Relaxed structures: P63/mmc WS2(0001) on R-3 MgPdF6(0001)

9 cells of WS2(0001) on 4 of MgPdF6(0001), with [1-210] along [1-210]; the film is strained by +2.3% and +2.3% in the plane and −0.6% along its normal. The learned potential PET-MAD placed the film on the substrate, for up to three pairs of terminations. DFT then relaxed up to 6 Å on each side of the interface, with the rest of the substrate held and the rest of the film rigid, and the same atoms of each slab alone.

The interface (96 F, 16 Mg, 16 Pd, 72 S and 36 W atoms), relaxed in r2SCAN+rVV10:
236
Lattice="-9.718 0 0 4.859 -8.416 0 0 0 53.76" pbc="T T F"
F -4.259 -4.332 6.845
F -6.688 -0.124 6.845
F -4.111 -6.977 6.908
F 0.881 -6.87 6.9
F 3.22 -5.705 6.919
F -1.444 -5.635 6.874
F -6.54 -2.769 6.908
F -1.549 -2.662 6.9
F 0.79 -1.497 6.919
F -3.874 -1.427 6.874
F 0.851 -4.22 6.956
F -1.579 -0.012 6.956
Mg -2.387 -6.982 7.832
Mg -4.817 -2.774 7.832
Pd -4.995 -5.688 7.975
Pd 0.128 -5.561 7.979
Pd -7.424 -1.48 7.975
Pd -2.302 -1.353 7.979
F -0.806 -7.052 9.037
F -3.267 -5.647 9.046
F -3.236 -2.844 9.037
F -5.697 -1.438 9.046
F -3.264 -8.402 9.053
F -5.694 -4.194 9.053
F -5.659 -7.003 9.193
F 1.633 -5.569 9.168
F -0.815 -4.3 9.162
F -8.089 -2.795 9.193
F -0.796 -1.361 9.168
F -3.245 -0.092 9.162
Mg 0.036 -8.408 10.3
Mg -2.394 -4.2 10.3
Mg 2.404 -4.216 10.339
Mg -0.026 -0.008 10.339
F -1.609 -8.336 11.437
F 3.25 -8.336 11.437
F -3.986 -7.062 11.437
F 0.873 -7.062 11.437
F -1.694 -5.641 11.437
F 3.165 -5.641 11.437
F -4.039 -4.128 11.437
F 0.82 -4.128 11.437
F -6.415 -2.854 11.437
F -1.556 -2.854 11.437
F -4.123 -1.433 11.437
F 0.736 -1.433 11.437
Pd -2.429 -7.013 12.552
Pd 2.429 -7.013 12.552
Pd -4.859 -2.805 12.552
Pd 0 -2.805 12.552
F -3.165 -8.385 13.668
F 1.694 -8.385 13.668
F -0.874 -6.965 13.668
F 3.986 -6.965 13.668
F -3.25 -5.69 13.668
F 1.609 -5.69 13.668
F -5.595 -4.177 13.668
F -0.736 -4.177 13.668
F -3.303 -2.756 13.668
F 1.556 -2.756 13.668
F -5.679 -1.482 13.668
F -0.82 -1.482 13.668
Mg -4.859 -5.611 14.806
Mg 0 -5.611 14.806
Mg -7.288 -1.403 14.806
Mg -2.429 -1.403 14.806
F -4.123 -7.044 15.944
F 0.736 -7.044 15.944
F -6.468 -5.531 15.944
F -1.609 -5.531 15.944
F -3.986 -4.257 15.944
F 0.874 -4.257 15.944
F -6.553 -2.836 15.944
F -1.694 -2.836 15.944
F -8.898 -1.323 15.944
F -4.039 -1.323 15.944
F -6.415 -0.049 15.944
F -1.556 -0.049 15.944
Pd -2.429 -4.208 17.059
Pd 2.429 -4.208 17.059
Pd -4.859 0 17.059
Pd 0 0 17.059
F 4.063 -7.067 18.146
F 1.629 -2.86 18.145
F -3.299 -8.379 18.171
F 1.554 -8.374 18.184
F -0.83 -7.104 18.21
F -3.169 -5.56 18.198
F 1.685 -5.585 18.165
F -5.726 -4.174 18.169
F -0.879 -4.173 18.187
F -3.254 -2.899 18.217
F -5.593 -1.358 18.195
F -0.751 -1.377 18.163
Mg -2.479 -7.016 19.327
Mg 2.474 -7.007 19.286
Mg -4.902 -2.815 19.329
Mg 0.035 -2.803 19.279
F 3.279 -8.399 20.406
F 0.828 -4.203 20.394
F -6.494 -2.748 20.444
F 0.8 -1.428 20.43
F -1.627 -8.406 20.533
F 0.855 -7.064 20.491
F -4.059 -6.907 20.457
F 3.241 -5.645 20.455
F -1.561 -2.859 20.516
F -3.999 -1.389 20.537
F -1.595 -5.605 20.56
F -4.075 -4.175 20.589
Pd 0.145 -5.529 21.609
Pd -7.405 -1.45 21.599
Pd -2.271 -1.306 21.618
Pd -4.982 -5.651 21.65
Mg -2.44 -4.222 21.729
Mg -4.873 -0.018 21.704
F 1.672 -5.482 22.646
F 4.018 -7.001 22.692
F -0.787 -4.243 22.747
F -3.013 -2.683 22.749
F 1.557 -2.75 22.676
F -5.826 -1.379 22.702
F -0.778 -1.281 22.715
F -8.124 -0.108 22.674
F -3.231 -0.006 22.72
F -0.585 -6.915 22.756
F -3.408 -5.55 22.761
F -5.731 -4.356 22.774
S -5.302 -5.843 25.486
S -2.06 -5.846 25.483
S 1.177 -5.849 25.485
S -6.916 -3.045 25.472
S -3.693 -3.046 25.491
S -0.441 -3.032 25.475
S -8.548 -0.231 25.482
S -5.298 -0.229 25.482
S -2.054 -0.232 25.483
W -3.681 -6.781 27.021
W -0.439 -6.778 27.022
W 2.8 -6.781 27.021
W -5.304 -3.978 27.025
W -2.058 -3.974 27.017
W 1.179 -3.974 27.012
W -6.922 -1.172 27.012
W -3.677 -1.169 27.018
W -0.44 -1.169 27.021
S -6.926 -3.037 28.549
S -0.44 -3.041 28.548
S -5.302 -0.236 28.546
S -5.301 -5.847 28.557
S -2.061 -5.842 28.55
S 1.179 -5.841 28.552
S -3.68 -3.039 28.551
S -8.537 -0.235 28.552
S -2.061 -0.234 28.553
S -2.086 -7.699 31.636
S 1.153 -7.699 31.636
S 4.392 -7.699 31.636
S -3.706 -4.894 31.636
S -0.467 -4.894 31.636
S 2.773 -4.894 31.636
S -5.326 -2.088 31.636
S -2.086 -2.088 31.636
S 1.153 -2.088 31.636
W -3.706 -6.764 33.18
W -0.467 -6.764 33.18
W 2.773 -6.764 33.18
W -5.325 -3.959 33.18
W -2.086 -3.959 33.18
W 1.153 -3.959 33.18
W -6.945 -1.153 33.18
W -3.706 -1.153 33.18
W -0.467 -1.153 33.18
S -2.087 -7.7 34.725
S 1.152 -7.7 34.725
S 4.391 -7.7 34.725
S -3.707 -4.895 34.725
S -0.468 -4.895 34.725
S 2.772 -4.895 34.725
S -5.327 -2.089 34.725
S -2.087 -2.089 34.725
S 1.152 -2.089 34.725
S -3.706 -6.764 37.815
S -0.467 -6.764 37.815
S 2.773 -6.764 37.815
S -5.326 -3.959 37.815
S -2.086 -3.959 37.815
S 1.153 -3.959 37.815
S -6.945 -1.153 37.815
S -3.706 -1.153 37.815
S -0.467 -1.153 37.815
W -2.086 -7.699 39.357
W 1.153 -7.699 39.357
W 4.392 -7.699 39.357
W -3.706 -4.894 39.357
W -0.467 -4.894 39.357
W 2.773 -4.894 39.357
W -5.326 -2.088 39.357
W -2.086 -2.088 39.357
W 1.153 -2.088 39.357
S -3.705 -6.764 40.899
S -0.465 -6.764 40.899
S 2.774 -6.764 40.899
S -5.324 -3.959 40.899
S -2.085 -3.959 40.899
S 1.154 -3.959 40.899
S -6.944 -1.154 40.899
S -3.705 -1.154 40.899
S -0.466 -1.154 40.899
S -2.091 -7.693 43.953
S 1.149 -7.693 43.953
S 4.388 -7.693 43.953
S -3.71 -4.888 43.953
S -0.471 -4.888 43.953
S 2.768 -4.888 43.953
S -5.33 -2.082 43.953
S -2.091 -2.082 43.953
S 1.149 -2.082 43.953
W -3.709 -6.76 45.497
W -0.47 -6.76 45.497
W 2.77 -6.76 45.497
W -5.329 -3.954 45.497
W -2.089 -3.954 45.497
W 1.15 -3.954 45.497
W -6.948 -1.149 45.497
W -3.709 -1.149 45.497
W -0.47 -1.149 45.497
S -2.09 -7.694 47.041
S 1.15 -7.694 47.041
S 4.389 -7.694 47.041
S -3.709 -4.888 47.041
S -0.47 -4.888 47.041
S 2.769 -4.888 47.041
S -5.329 -2.083 47.041
S -2.09 -2.083 47.041
S 1.149 -2.083 47.041

The strained slab of P63/mmc WS2(0001) alone (72 S and 36 W atoms), relaxed in r2SCAN+rVV10:
108
Lattice="-9.718 0 0 4.859 -8.416 0 0 0 34.56" pbc="T T F"
S -5.302 -5.842 6.495
S -2.063 -5.842 6.495
S 1.176 -5.842 6.495
S -6.922 -3.037 6.495
S -3.683 -3.037 6.495
S -0.443 -3.037 6.495
S -8.542 -0.231 6.495
S -5.302 -0.232 6.495
S -2.063 -0.231 6.495
W -3.683 -6.777 8.034
W -0.443 -6.777 8.034
W 2.796 -6.777 8.034
W -5.302 -3.972 8.034
W -2.063 -3.972 8.034
W 1.177 -3.972 8.034
W -6.922 -1.167 8.035
W -3.683 -1.167 8.035
W -0.443 -1.166 8.034
S -5.302 -5.842 9.572
S -2.063 -5.842 9.572
S 1.176 -5.842 9.571
S -6.922 -3.037 9.572
S -3.683 -3.037 9.572
S -0.443 -3.037 9.572
S -8.542 -0.231 9.572
S -5.302 -0.231 9.572
S -2.063 -0.231 9.572
S -2.064 -7.709 12.613
S 1.175 -7.709 12.613
S 4.415 -7.709 12.613
S -3.684 -4.904 12.613
S -0.444 -4.904 12.613
S 2.795 -4.904 12.613
S -5.303 -2.098 12.613
S -2.064 -2.098 12.613
S 1.175 -2.098 12.613
W -3.683 -6.774 14.157
W -0.444 -6.774 14.157
W 2.795 -6.774 14.157
W -5.303 -3.968 14.157
W -2.064 -3.968 14.157
W 1.176 -3.968 14.157
W -6.923 -1.163 14.157
W -3.683 -1.163 14.157
W -0.444 -1.163 14.157
S -2.065 -7.71 15.702
S 1.175 -7.71 15.702
S 4.414 -7.71 15.702
S -3.684 -4.905 15.702
S -0.445 -4.905 15.702
S 2.794 -4.905 15.702
S -5.304 -2.099 15.702
S -2.065 -2.099 15.702
S 1.175 -2.099 15.702
S -3.684 -6.774 18.792
S -0.444 -6.774 18.792
S 2.795 -6.774 18.792
S -5.303 -3.969 18.792
S -2.064 -3.969 18.792
S 1.175 -3.969 18.792
S -6.923 -1.163 18.792
S -3.684 -1.163 18.792
S -0.444 -1.163 18.792
W -2.064 -7.709 20.334
W 1.175 -7.709 20.334
W 4.415 -7.709 20.334
W -3.684 -4.904 20.334
W -0.444 -4.904 20.334
W 2.795 -4.904 20.334
W -5.303 -2.098 20.334
W -2.064 -2.098 20.334
W 1.175 -2.098 20.334
S -3.682 -6.774 21.876
S -0.443 -6.774 21.876
S 2.796 -6.774 21.876
S -5.302 -3.969 21.876
S -2.063 -3.969 21.876
S 1.177 -3.969 21.876
S -6.922 -1.164 21.876
S -3.682 -1.164 21.876
S -0.443 -1.164 21.876
S -2.068 -7.703 24.93
S 1.171 -7.703 24.93
S 4.41 -7.703 24.93
S -3.688 -4.897 24.93
S -0.449 -4.897 24.93
S 2.791 -4.897 24.93
S -5.308 -2.092 24.93
S -2.068 -2.092 24.93
S 1.171 -2.092 24.93
W -3.687 -6.769 26.474
W -0.447 -6.769 26.474
W 2.792 -6.769 26.474
W -5.306 -3.964 26.474
W -2.067 -3.964 26.474
W 1.173 -3.964 26.474
W -6.926 -1.159 26.474
W -3.686 -1.159 26.474
W -0.447 -1.159 26.474
S -2.067 -7.704 28.018
S 1.172 -7.704 28.018
S 4.411 -7.704 28.018
S -3.687 -4.898 28.018
S -0.448 -4.898 28.018
S 2.792 -4.898 28.018
S -5.307 -2.093 28.018
S -2.067 -2.093 28.018
S 1.172 -2.093 28.018
